Relaxed structures from a DFT study of the etch step *GaCl + *N + HF(g) + HF(g) → *GaCl-F + *N-H + HF(g) (HF splitting its H-F bond over GaCl and N, with a second HF as the proton's relay) on GaN(0001), with three Cl for every four top Ga atoms

They can include metastable forms and reference structures, such as a clean host or a free molecule. Learned potentials proposed many of the starting structures, and made any amorphous part.

A slab (Cl9FGa48H10N48), relaxed in r2SCAN+rVV10 with the first 57 atoms held:
116
Lattice="11.0056 0 0 -5.5028 9.5311 0 0 0 27.5" pbc="T T F"
H 1.829 0.009 6
H -0.906 1.589 6
H 1.829 3.167 6
H 7.332 3.187 6
H 4.597 4.766 6
H 7.332 6.345 6
H 1.829 6.364 6
H -0.906 7.943 6
H 1.829 9.522 6
N 7.339 0.003 7.02
N 4.586 1.589 6.954
N 10.085 1.589 7.02
N 1.836 3.18 7.02
N 7.339 3.174 7.02
N -0.917 4.766 6.954
N 4.582 4.766 7.02
N -3.667 6.357 7.02
N 1.836 6.351 7.02
N -0.921 7.943 7.02
N 4.586 7.943 6.954
N -3.667 9.528 7.02
Ga 3.708 0.068 7.603
Ga 0.917 1.589 7.639
Ga 6.341 1.589 7.603
Ga 3.708 3.109 7.603
Ga -1.795 3.245 7.603
Ga 0.838 4.766 7.603
Ga 6.42 4.766 7.639
Ga -1.795 6.286 7.603
Ga 3.708 6.422 7.603
Ga 0.917 7.943 7.639
Ga 6.341 7.943 7.603
Ga 3.708 9.463 7.603
N 3.668 0 9.56
N 9.171 0 9.56
N 0.917 1.589 9.56
N 6.42 1.589 9.56
N -1.834 3.177 9.56
N 3.668 3.177 9.56
N 0.917 4.766 9.56
N 6.42 4.766 9.56
N -1.834 6.354 9.56
N 3.668 6.354 9.56
N -4.586 7.943 9.56
N 0.917 7.943 9.56
Ga 1.834 0 10.198
Ga 7.337 0 10.198
Ga -0.917 1.589 10.198
Ga 4.586 1.589 10.198
Ga 1.834 3.177 10.198
Ga 7.337 3.177 10.198
Ga -0.917 4.766 10.198
Ga 4.586 4.766 10.198
Ga -3.669 6.354 10.198
Ga 1.834 6.354 10.198
Ga -0.917 7.943 10.198
Ga 4.586 7.943 10.198
N -0.896 1.593 12.133
N 1.847 3.167 12.136
N 7.335 3.177 12.147
N -0.921 4.776 12.116
N 7.292 6.331 12.148
N 1.829 6.351 12.114
N -0.912 7.93 12.138
N 4.595 7.988 12.136
N -3.643 9.506 12.146
N 1.834 9.524 12.145
N 4.579 1.599 12.168
N 4.576 4.783 12.173
Ga 0.914 4.756 12.74
Ga 3.659 6.41 12.723
Ga 9.169 0.033 12.812
Ga 0.946 1.566 12.773
Ga 6.423 1.584 12.794
Ga -1.818 3.186 12.751
Ga 3.664 3.199 12.84
Ga -1.876 6.345 12.754
Ga 0.924 7.925 12.786
Ga 6.418 7.936 12.826
Ga -1.811 9.514 12.8
Ga 6.4 4.74 12.864
N 3.567 6.636 14.643
N 0.991 1.53 14.693
N 6.43 1.57 14.741
N -1.75 3.201 14.68
N 0.907 4.745 14.657
N -1.923 6.323 14.669
N 0.942 7.888 14.723
N 9.158 0.115 14.772
N 3.64 3.143 14.813
N 6.438 4.647 14.822
N 6.416 7.931 14.78
N -1.762 9.443 14.783
H 4.178 5.897 14.949
Ga -0.904 4.818 15.312
Ga -0.885 7.805 15.341
Ga 4.601 1.512 15.375
Ga -0.823 1.652 15.36
Ga 7.468 3.099 15.377
Ga 1.773 3.183 15.413
Ga 1.812 6.281 15.398
Ga -3.62 9.49 15.429
Ga 1.817 9.505 15.405
Ga 7.263 6.306 15.493
Ga 4.608 8.08 15.476
Ga 4.841 4.243 15.913
F 5.026 5.836 16.722
Cl 0.121 2.809 17.185
Cl 2.481 5.035 17.226
Cl -0.354 6.384 17.151
Cl 2.373 0.355 17.509
Cl 4.837 2.57 17.457
Cl 7.962 3.064 17.494
Cl 4.61 8.714 17.543
Cl 1.214 9.306 17.489
Cl -3.423 6.525 17.61

A slab (Cl9FGa48H10N48), relaxed in r2SCAN+rVV10 with the first 57 atoms held:
116
Lattice="11.0056 0 0 -5.5028 9.5311 0 0 0 27.5" pbc="T T F"
H 1.829 0.009 6
H -0.906 1.589 6
H 1.829 3.167 6
H 7.332 3.187 6
H 4.597 4.766 6
H 7.332 6.345 6
H 1.829 6.364 6
H -0.906 7.943 6
H 1.829 9.522 6
N 7.339 0.003 7.02
N 4.586 1.589 6.954
N 10.085 1.589 7.02
N 1.836 3.18 7.02
N 7.339 3.174 7.02
N -0.917 4.766 6.954
N 4.582 4.766 7.02
N -3.667 6.357 7.02
N 1.836 6.351 7.02
N -0.921 7.943 7.02
N 4.586 7.943 6.954
N -3.667 9.528 7.02
Ga 3.708 0.068 7.603
Ga 0.917 1.589 7.639
Ga 6.341 1.589 7.603
Ga 3.708 3.109 7.603
Ga -1.795 3.245 7.603
Ga 0.838 4.766 7.603
Ga 6.42 4.766 7.639
Ga -1.795 6.286 7.603
Ga 3.708 6.422 7.603
Ga 0.917 7.943 7.639
Ga 6.341 7.943 7.603
Ga 3.708 9.463 7.603
N 3.668 0 9.56
N 9.171 0 9.56
N 0.917 1.589 9.56
N 6.42 1.589 9.56
N -1.834 3.177 9.56
N 3.668 3.177 9.56
N 0.917 4.766 9.56
N 6.42 4.766 9.56
N -1.834 6.354 9.56
N 3.668 6.354 9.56
N -4.586 7.943 9.56
N 0.917 7.943 9.56
Ga 1.834 0 10.198
Ga 7.337 0 10.198
Ga -0.917 1.589 10.198
Ga 4.586 1.589 10.198
Ga 1.834 3.177 10.198
Ga 7.337 3.177 10.198
Ga -0.917 4.766 10.198
Ga 4.586 4.766 10.198
Ga -3.669 6.354 10.198
Ga 1.834 6.354 10.198
Ga -0.917 7.943 10.198
Ga 4.586 7.943 10.198
N 7.373 3.172 12.138
N -0.899 4.785 12.144
N 4.587 4.779 12.145
N 7.322 6.328 12.147
N 1.801 6.361 12.1
N -0.943 7.959 12.126
N 4.599 7.973 12.125
N 1.827 9.516 12.141
N -0.909 1.575 12.158
N 4.593 1.615 12.152
N 1.843 3.153 12.164
N -3.678 9.51 12.159
Ga 3.644 6.4 12.661
Ga 3.664 0.023 12.784
Ga 0.918 1.56 12.836
Ga 6.439 1.592 12.769
Ga -1.783 3.188 12.788
Ga 3.68 3.204 12.826
Ga 6.421 4.73 12.805
Ga 0.942 4.763 12.784
Ga -1.846 6.369 12.786
Ga 0.879 7.935 12.773
Ga 6.412 7.908 12.829
Ga 3.654 9.523 12.821
N 3.495 6.511 14.547
N 3.654 0.055 14.724
N 6.474 1.599 14.711
N -1.661 3.191 14.741
N 6.527 4.619 14.735
N 0.993 4.761 14.726
N -1.847 6.383 14.719
N 0.807 7.935 14.695
N 0.926 1.521 14.804
N 3.709 3.211 14.805
H 3.781 5.564 14.758
N 6.391 7.829 14.79
N 3.61 9.476 14.779
Ga 4.656 1.558 15.36
Ga 1.842 3.149 15.408
Ga 7.546 3.086 15.382
Ga -0.846 4.846 15.354
Ga 7.353 6.253 15.437
Ga 1.733 6.424 15.409
Ga -3.691 9.426 15.446
Ga 1.761 9.481 15.371
Ga 10.085 1.484 15.476
Ga 4.548 7.861 15.521
Ga -0.994 7.983 15.459
Ga 4.977 4.338 15.796
F 4.981 5.975 16.626
Cl 0.341 9.426 17.212
Cl 8.464 2.037 17.274
Cl -0.202 5.844 17.28
Cl 2.695 7.326 17.279
Cl -2.639 8.464 17.291
Cl 5.332 9.375 17.272
Cl 7.659 5.268 17.418
Cl 5.08 2.901 17.469
Cl 1.663 2.981 17.566

A slab (Cl9FGa48H10N48), relaxed in r2SCAN+rVV10 with the first 57 atoms held:
116
Lattice="11.0056 0 0 -5.5028 9.5311 0 0 0 27.5" pbc="T T F"
H 1.829 0.01 6
H -0.906 1.588 6
H 1.829 3.168 6
H 7.332 3.186 6
H 4.597 4.766 6
H 7.332 6.345 6
H 1.829 6.364 6
H -0.906 7.943 6
H 1.829 9.522 6
N 7.339 0.003 7.02
N 4.586 1.588 6.954
N 10.085 1.588 7.02
N 1.836 3.18 7.02
N 7.339 3.174 7.02
N -0.917 4.766 6.954
N 4.582 4.766 7.02
N -3.667 6.357 7.02
N 1.836 6.351 7.02
N -0.921 7.943 7.02
N 4.586 7.943 6.954
N -3.667 9.528 7.02
Ga 3.708 0.068 7.603
Ga 0.917 1.588 7.639
Ga 6.341 1.588 7.603
Ga 3.708 3.109 7.603
Ga -1.795 3.245 7.603
Ga 0.838 4.766 7.603
Ga 6.42 4.766 7.639
Ga -1.795 6.286 7.603
Ga 3.708 6.422 7.603
Ga 0.917 7.943 7.639
Ga 6.341 7.943 7.603
Ga 3.708 9.463 7.603
N 3.668 0 9.56
N 9.171 0 9.56
N 0.917 1.588 9.56
N 6.42 1.588 9.56
N -1.834 3.177 9.56
N 3.668 3.177 9.56
N 0.917 4.766 9.56
N 6.42 4.766 9.56
N -1.834 6.354 9.56
N 3.668 6.354 9.56
N -4.586 7.943 9.56
N 0.917 7.943 9.56
Ga 1.834 0 10.198
Ga 7.337 0 10.198
Ga -0.917 1.588 10.198
Ga 4.586 1.588 10.198
Ga 1.834 3.177 10.198
Ga 7.337 3.177 10.198
Ga -0.917 4.766 10.198
Ga 4.586 4.766 10.198
Ga -3.668 6.354 10.198
Ga 1.834 6.354 10.198
Ga -0.917 7.943 10.198
Ga 4.586 7.943 10.198
N -0.902 1.598 12.149
N -0.914 4.758 12.136
N 4.596 4.789 12.146
N 1.801 6.362 12.096
N -0.937 7.938 12.126
N 4.616 7.968 12.104
N 1.844 9.527 12.148
N 1.809 0.014 12.15
N 4.587 1.584 12.167
N 1.863 3.176 12.166
N 7.312 3.16 12.167
N 7.338 6.323 12.151
Ga 3.646 6.409 12.634
Ga 0.921 1.61 12.84
Ga 6.413 1.558 12.835
Ga 3.711 3.203 12.825
Ga 9.161 3.179 12.779
Ga 0.922 4.767 12.772
Ga -1.832 6.34 12.801
Ga -4.568 7.923 12.801
Ga 0.894 7.944 12.756
Ga -1.863 9.518 12.778
Ga 3.695 9.527 12.783
Ga 6.413 4.753 12.869
N 3.559 6.523 14.533
N -1.826 3.165 14.711
N 0.948 4.787 14.709
H 3.968 5.604 14.653
N -1.803 6.316 14.743
N -4.543 7.888 14.725
N 0.879 7.929 14.672
N -1.903 9.468 14.708
N 3.73 9.482 14.712
N 0.921 1.66 14.844
N 3.774 3.204 14.783
N 6.468 4.681 14.828
N 6.397 1.475 14.856
Ga 1.825 6.391 15.342
Ga 4.5 1.493 15.387
Ga 10.052 1.564 15.396
Ga 7.387 3.054 15.442
Ga 1.928 3.255 15.41
Ga -0.889 4.737 15.377
Ga -3.636 6.31 15.448
Ga -0.931 7.92 15.372
Ga 1.91 9.414 15.37
Ga 1.779 -0.001 15.457
Ga 4.662 7.885 15.471
Ga 4.864 4.434 15.962
F 4.984 6.224 16.629
Cl 2.574 7.92 17.146
Cl 8.637 1.679 17.244
Cl 2.69 4.617 17.211
Cl 3.127 1.396 17.263
Cl -5.217 9.216 17.273
Cl 5.919 3.264 17.523
Cl -0.516 4.397 17.492
Cl -0.586 8.226 17.492
Cl -3.308 6.302 17.584

A slab (Cl9FGa48H10N48), relaxed in r2SCAN+rVV10 with the first 57 atoms held:
116
Lattice="11.0056 0 0 -5.5028 9.5311 0 0 0 27.5" pbc="T T F"
H 1.829 0.009 6
H -0.906 1.589 6
H 1.829 3.167 6
H 7.332 3.187 6
H 4.597 4.766 6
H 7.332 6.345 6
H 1.829 6.364 6
H -0.906 7.943 6
H 1.829 9.522 6
N 7.339 0.003 7.02
N 4.586 1.589 6.954
N 10.085 1.589 7.02
N 1.836 3.18 7.02
N 7.339 3.174 7.02
N -0.917 4.766 6.954
N 4.582 4.766 7.02
N -3.667 6.357 7.02
N 1.836 6.351 7.02
N -0.921 7.943 7.02
N 4.586 7.943 6.954
N -3.667 9.528 7.02
Ga 3.708 0.068 7.603
Ga 0.917 1.589 7.639
Ga 6.341 1.589 7.603
Ga 3.708 3.109 7.603
Ga -1.795 3.245 7.603
Ga 0.838 4.766 7.603
Ga 6.42 4.766 7.639
Ga -1.795 6.286 7.603
Ga 3.708 6.422 7.603
Ga 0.917 7.943 7.639
Ga 6.341 7.943 7.603
Ga 3.708 9.463 7.603
N 3.668 0 9.56
N 9.171 0 9.56
N 0.917 1.589 9.56
N 6.42 1.589 9.56
N -1.834 3.177 9.56
N 3.668 3.177 9.56
N 0.917 4.766 9.56
N 6.42 4.766 9.56
N -1.834 6.354 9.56
N 3.668 6.354 9.56
N -4.586 7.943 9.56
N 0.917 7.943 9.56
Ga 1.834 0 10.198
Ga 7.337 0 10.198
Ga -0.917 1.589 10.198
Ga 4.586 1.589 10.198
Ga 1.834 3.177 10.198
Ga 7.337 3.177 10.198
Ga -0.917 4.766 10.198
Ga 4.586 4.766 10.198
Ga -3.669 6.354 10.198
Ga 1.834 6.354 10.198
Ga -0.917 7.943 10.198
Ga 4.586 7.943 10.198
N 7.362 0.002 12.146
N 4.587 1.563 12.119
N 1.816 3.178 12.128
N 7.339 3.196 12.133
N 4.6 4.718 12.115
N -0.915 4.792 12.134
N 1.844 6.351 12.115
N -0.899 7.931 12.132
N -0.924 1.599 12.158
N 7.297 6.376 12.169
N 4.573 7.954 12.187
N -3.669 9.529 12.17
Ga 3.681 6.304 12.697
Ga 0.91 1.599 12.805
Ga 6.42 1.596 12.76
Ga 3.653 3.133 12.764
Ga -1.836 3.214 12.782
Ga 0.923 4.778 12.776
Ga 6.411 4.759 12.823
Ga -1.861 6.366 12.778
Ga 0.943 7.939 12.762
Ga -1.81 9.513 12.791
Ga 9.178 0.025 12.866
Ga 6.391 7.971 12.867
N 3.695 6.098 14.611
N 0.898 1.62 14.745
N 6.42 1.605 14.661
N 3.604 3.038 14.664
N -1.846 3.336 14.711
N 0.961 4.834 14.717
N -1.893 6.399 14.713
N 1.002 7.925 14.691
N -1.757 9.467 14.736
N 6.393 4.766 14.783
N 9.162 0.175 14.873
H 4.371 6.813 14.857
N -4.626 8.036 14.896
Ga 7.278 0.046 15.383
Ga 1.94 0.123 15.393
Ga 1.825 3.221 15.421
Ga 7.305 3.156 15.42
Ga 4.57 4.499 15.436
Ga -0.862 4.878 15.366
Ga 1.941 6.378 15.375
Ga 7.293 6.367 15.421
Ga -0.82 7.895 15.362
Ga 4.623 1.569 15.473
Ga -0.925 1.838 15.455
Ga 4.774 8.54 15.909
F 5.367 3.074 16.642
Cl 5.869 0.032 17.219
Cl 0.097 3.193 17.187
Cl 3.004 4.566 17.222
Cl -0.37 6.416 17.216
Cl 3.055 7.616 17.171
Cl 2.88 1.17 17.259
Cl 8.114 2.344 17.361
Cl 7.116 6.236 17.583
Cl 0.014 0 17.691
